Relaxed structures: Pm-3m SrHg(100) on Pm-3m LaAlO3(100)

4 cells of SrHg(100) on 4 of LaAlO3(100), with [001] along [010]; the film is strained by −4.4% and −4.4% in the plane and +4.7% along its normal. The learned potential PET-MAD placed the film on the substrate, for up to three pairs of terminations. DFT then relaxed up to 6 Å on each side of the interface, with the rest of the substrate held and the rest of the film rigid, and the same atoms of each slab alone.

The interface (20 Al, 12 Hg, 20 La, 60 O and 12 Sr atoms), relaxed in r2SCAN+rVV10:
124
Lattice="7.5497 0 0 0 7.5497 0 0 0 44.8" pbc="T T F"
O 5.663 3.775 7.151
La 3.934 3.773 8.444
La 7.397 3.777 8.442
O 1.887 1.883 8.456
O 1.878 5.673 8.457
O 5.656 1.515 8.605
O 5.662 6.032 8.606
La 3.807 -0.001 8.724
La 7.521 7.549 8.724
O 5.663 3.773 10.236
O 1.889 0 10.422
O 0 1.873 10.437
Al 1.887 1.929 10.387
O 3.774 1.874 10.44
Al 1.886 5.62 10.388
O 0 5.674 10.442
O 3.774 5.673 10.438
Al 5.662 1.863 10.466
O 1.887 3.775 10.522
Al 5.662 5.685 10.467
O 5.662 7.548 10.728
O 1.886 1.855 12.336
O 5.664 2.01 12.338
La 0.015 3.777 12.329
La 3.756 3.777 12.328
O 5.661 5.537 12.337
O 1.888 5.694 12.336
La 0.033 0.003 12.36
La 3.739 0.002 12.359
O 1.887 0 14.225
O 5.662 0 14.225
O 0 1.887 14.225
Al 1.887 1.887 14.225
O 3.775 1.887 14.225
Al 5.662 1.887 14.225
O 1.887 3.775 14.225
O 5.662 3.775 14.225
O 0 5.662 14.225
Al 1.887 5.662 14.225
O 3.775 5.662 14.225
Al 5.662 5.662 14.225
La 0 0 16.112
La 3.775 0 16.112
O 1.887 1.887 16.112
O 5.662 1.887 16.112
La 0 3.775 16.112
La 3.775 3.775 16.112
O 1.887 5.662 16.112
O 5.662 5.662 16.112
O 1.887 0 18
O 5.662 0 18
O 0 1.887 18
Al 1.887 1.887 18
O 3.775 1.887 18
Al 5.662 1.887 18
O 1.887 3.775 18
O 5.662 3.775 18
O 0 5.662 18
Al 1.887 5.662 18
O 3.775 5.662 18
Al 5.662 5.662 18
La 0 0 19.887
La 3.775 0 19.887
O 1.887 1.887 19.887
O 5.662 1.887 19.887
La 0 3.775 19.887
La 3.775 3.775 19.887
O 1.887 5.662 19.887
O 5.662 5.662 19.887
O 1.879 0 21.767
O 5.671 0 21.812
Al 1.887 1.885 21.768
O 3.779 1.876 21.777
Al 5.662 1.891 21.775
O 7.546 1.893 21.777
O 1.896 3.775 21.773
O 5.654 3.775 21.767
Al 1.887 5.665 21.768
O 3.779 5.674 21.777
Al 5.662 5.659 21.775
O 7.546 5.657 21.777
O 1.887 1.874 23.648
O 1.887 5.676 23.648
La 3.776 0 23.69
La 7.548 0 23.69
O 5.662 1.93 23.685
La 3.783 3.775 23.672
La 7.542 3.775 23.672
O 5.662 5.619 23.685
Al 1.887 1.893 25.478
Al 1.887 5.656 25.478
O 1.89 0 25.591
O 5.66 0 25.563
O 0.017 1.892 25.559
O 3.758 1.896 25.559
Al 5.662 1.873 25.551
O 1.885 3.775 25.573
O 0.017 5.658 25.559
O 3.758 5.654 25.559
Al 5.662 5.677 25.551
Sr 0.008 0 27.43
Sr 3.767 0 27.43
Sr 0.001 3.775 27.424
Sr 3.774 3.775 27.424
Hg 5.662 1.883 29.43
Hg 5.662 5.666 29.431
Hg 1.887 1.888 29.458
Hg 1.887 5.661 29.458
Sr 3.773 3.774 31.512
Sr 7.549 3.774 31.512
Sr 0.003 7.548 31.506
Sr 3.769 7.549 31.506
Hg 1.886 1.886 33.535
Hg 5.661 1.886 33.535
Hg 1.886 5.661 33.535
Hg 5.661 5.661 33.535
Sr 3.769 3.765 35.554
Sr 7.544 3.765 35.554
Sr 3.769 7.54 35.554
Sr 7.544 7.54 35.554
Hg 1.883 1.878 37.575
Hg 5.658 1.878 37.575
Hg 1.883 5.653 37.575
Hg 5.658 5.653 37.575

The strained slab of Pm-3m SrHg(100) alone (12 Hg and 12 Sr atoms), relaxed in r2SCAN+rVV10:
24
Lattice="7.5497 0 0 0 7.5497 0 0 0 24" pbc="T T F"
Sr 3.77 0.001 7.106
Sr 7.545 0.001 7.106
Sr 3.77 3.776 7.106
Sr 7.545 3.776 7.106
Hg 1.883 1.889 8.983
Hg 5.657 1.889 8.983
Hg 1.883 5.663 8.983
Hg 5.657 5.663 8.983
Sr 3.77 0.001 11.033
Sr 7.545 0.001 11.033
Sr 3.77 3.776 11.033
Sr 7.545 3.776 11.033
Hg 1.882 1.889 13.036
Hg 5.657 1.889 13.036
Hg 1.882 5.663 13.036
Hg 5.657 5.663 13.036
Sr 3.765 3.768 15.056
Sr 7.54 3.768 15.056
Sr 3.765 7.543 15.056
Sr 7.54 7.543 15.056
Hg 1.879 1.881 17.076
Hg 5.654 1.881 17.076
Hg 1.879 5.656 17.076
Hg 5.654 5.656 17.076

The interface (20 Al, 12 Hg, 20 La, 60 O and 12 Sr atoms), relaxed in r2SCAN+rVV10:
124
Lattice="7.5497 0 0 0 7.5497 0 0 0 43.2" pbc="T T F"
Al 5.663 1.917 6.64
O 0.111 2.016 6.586
O 3.663 2.019 6.585
O 0.109 5.532 6.586
O 3.662 5.53 6.585
Al 5.663 5.633 6.64
O 5.662 7.549 6.598
Al 1.887 1.713 6.745
O 5.663 3.774 6.686
Al 1.886 5.838 6.746
O 1.888 0 6.875
La 3.849 0.001 8.467
La 7.475 0.002 8.466
O 5.661 1.831 8.482
O 1.887 2.134 8.489
La 3.841 3.777 8.461
La 7.483 3.776 8.461
O 1.887 5.41 8.489
O 5.661 5.715 8.482
O 5.661 3.774 10.34
O 1.886 7.548 10.255
Al 1.888 1.913 10.373
O 3.782 1.868 10.37
Al 5.662 1.879 10.391
O 7.543 1.874 10.37
Al 1.888 5.634 10.373
O 3.781 5.678 10.37
Al 5.662 5.668 10.39
O 7.543 5.672 10.37
O 5.666 7.549 10.4
O 1.892 3.774 10.506
La 0 0 12.253
La 3.775 0 12.253
O 1.887 1.887 12.253
O 5.662 1.887 12.253
La 0 3.775 12.253
La 3.775 3.775 12.253
O 1.887 5.662 12.253
O 5.662 5.662 12.253
O 1.887 0 14.14
O 5.662 0 14.14
O 0 1.887 14.14
Al 1.887 1.887 14.14
O 3.775 1.887 14.14
Al 5.662 1.887 14.14
O 1.887 3.775 14.14
O 5.662 3.775 14.14
O 0 5.662 14.14
Al 1.887 5.662 14.14
O 3.775 5.662 14.14
Al 5.662 5.662 14.14
La 0 0 16.028
La 3.775 0 16.028
O 1.887 1.887 16.028
O 5.662 1.887 16.028
La 0 3.775 16.028
La 3.775 3.775 16.028
O 1.887 5.662 16.028
O 5.662 5.662 16.028
O 1.887 0 17.915
O 5.662 0 17.915
O 0 1.887 17.915
Al 1.887 1.887 17.915
O 3.775 1.887 17.915
Al 5.662 1.887 17.915
O 1.887 3.775 17.915
O 5.662 3.775 17.915
O 0 5.662 17.915
Al 1.887 5.662 17.915
O 3.775 5.662 17.915
Al 5.662 5.662 17.915
La 0 0 19.804
La 3.775 0 19.795
O 1.887 1.888 19.813
O 5.663 1.886 19.813
La 0 3.775 19.795
La 3.775 3.775 19.8
O 1.887 5.662 19.813
O 5.663 5.663 19.813
O 1.883 0 21.701
O 5.668 0 21.703
O 0 1.882 21.701
Al 1.887 1.887 21.723
O 3.775 1.87 21.692
Al 5.663 1.887 21.723
O 1.87 3.775 21.693
O 5.681 3.775 21.691
O 0.001 5.668 21.702
Al 1.887 5.663 21.723
O 3.775 5.68 21.692
Al 5.663 5.663 21.723
La 0.001 0 23.536
La 3.775 0 23.48
La 0 3.775 23.48
La 3.776 3.775 23.547
O 1.878 1.876 23.674
O 5.673 1.879 23.674
O 1.878 5.674 23.674
O 5.673 5.671 23.674
O 3.775 3.774 25.732
Sr 1.991 1.989 26.453
Sr 5.562 1.989 26.452
Sr 1.99 5.56 26.452
Sr 5.562 5.56 26.452
Hg 0.001 0 28.198
Hg 3.777 0 28.351
Hg 0.001 3.775 28.35
Hg 3.778 3.776 28.785
Sr 1.854 1.852 30.435
Sr 5.7 1.852 30.436
Sr 1.854 5.697 30.436
Sr 5.7 5.698 30.436
Hg 0.002 3.774 32.427
Hg 3.777 3.774 32.427
Hg 0.002 7.549 32.427
Hg 3.777 7.549 32.427
Sr 1.886 1.878 34.446
Sr 5.66 1.878 34.446
Sr 1.886 5.653 34.446
Sr 5.66 5.653 34.446
Hg -0.001 3.766 36.467
Hg 3.774 3.766 36.467
Hg -0.001 7.541 36.467
Hg 3.774 7.541 36.467

The interface (20 Al, 12 Hg, 20 La, 60 O and 12 Sr atoms), relaxed in r2SCAN+rVV10:
124
Lattice="7.5497 0 0 0 7.5497 0 0 0 44.8" pbc="T T F"
O 5.934 1.886 6.849
O 5.935 5.662 6.849
La 7.214 0.001 7.059
La 7.213 3.775 7.059
O 1.81 0 8.54
O 1.813 3.774 8.541
O 0.097 1.887 8.695
Al 5.506 1.888 8.692
O 0.097 5.66 8.694
Al 5.505 5.664 8.692
O 5.719 0 8.833
O 5.716 3.775 8.832
Al 1.943 1.887 8.878
O 3.734 1.888 8.934
Al 1.943 5.662 8.878
O 3.733 5.665 8.932
La 3.81 0.002 10.623
O 5.708 1.887 10.645
La 3.811 3.779 10.622
O 5.706 5.66 10.645
La 7.515 0.005 10.658
O 1.842 1.884 10.679
La 7.513 3.778 10.657
O 1.843 5.661 10.679
O 1.887 0 12.543
O 5.662 0 12.543
O 0 1.887 12.543
Al 1.887 1.887 12.543
O 3.775 1.887 12.543
Al 5.662 1.887 12.543
O 1.887 3.775 12.543
O 5.662 3.775 12.543
O 0 5.662 12.543
Al 1.887 5.662 12.543
O 3.775 5.662 12.543
Al 5.662 5.662 12.543
La 0 0 14.431
La 3.775 0 14.431
O 1.887 1.887 14.431
O 5.662 1.887 14.431
La 0 3.775 14.431
La 3.775 3.775 14.431
O 1.887 5.662 14.431
O 5.662 5.662 14.431
O 1.887 0 16.318
O 5.662 0 16.318
O 0 1.887 16.318
Al 1.887 1.887 16.318
O 3.775 1.887 16.318
Al 5.662 1.887 16.318
O 1.887 3.775 16.318
O 5.662 3.775 16.318
O 0 5.662 16.318
Al 1.887 5.662 16.318
O 3.775 5.662 16.318
Al 5.662 5.662 16.318
La 0 0 18.206
La 3.775 0 18.206
O 1.887 1.887 18.206
O 5.662 1.887 18.206
La 0 3.775 18.206
La 3.775 3.775 18.206
O 1.887 5.662 18.206
O 5.662 5.662 18.206
O 1.886 0 20.115
O 5.654 0 20.088
O 0.005 1.89 20.086
Al 1.869 1.887 20.097
O 3.766 1.885 20.128
Al 5.678 1.887 20.083
O 1.89 3.775 20.115
O 5.65 3.775 20.088
O 0.005 5.66 20.086
Al 1.869 5.662 20.097
O 3.766 5.664 20.128
Al 5.678 5.662 20.083
La 3.739 0 21.945
La 3.739 3.775 21.945
La 0.038 0 22.048
O 1.846 1.888 22.019
O 5.707 1.887 21.957
La 0.038 3.775 22.048
O 1.846 5.662 22.019
O 5.706 5.662 21.957
Al 5.696 1.887 23.745
Al 5.696 5.662 23.745
O 1.928 0 23.819
O 1.928 3.775 23.819
O 5.577 0 23.909
O 3.825 1.888 23.872
O 5.578 3.775 23.91
O 3.825 5.662 23.872
Al 1.8 1.888 23.958
O 7.5 1.887 23.986
Al 1.8 5.662 23.958
O 7.5 5.663 23.986
La 3.674 0.001 25.53
La 3.674 3.776 25.53
O 2.157 1.888 25.888
O 2.157 5.663 25.888
Sr 7.398 1.902 26.641
Sr 7.398 5.677 26.641
Hg 5.387 0.009 28.538
Sr 2.841 1.892 28.519
Hg 5.387 3.784 28.538
Sr 2.841 5.667 28.519
Hg 0.481 0.009 29.657
Hg 0.481 3.784 29.657
Sr 5.814 1.898 31.565
Sr 5.814 5.673 31.565
Sr 1.96 1.898 31.949
Sr 1.96 5.673 31.949
Hg 0.106 0.011 33.698
Hg 3.88 0.011 33.698
Hg 0.106 3.786 33.698
Hg 3.88 3.786 33.698
Sr 1.989 1.89 35.717
Sr 5.764 1.89 35.717
Sr 1.989 5.665 35.717
Sr 5.764 5.665 35.717
Hg 0.103 0.003 37.738
Hg 3.878 0.003 37.738
Hg 0.103 3.778 37.738
Hg 3.878 3.778 37.738
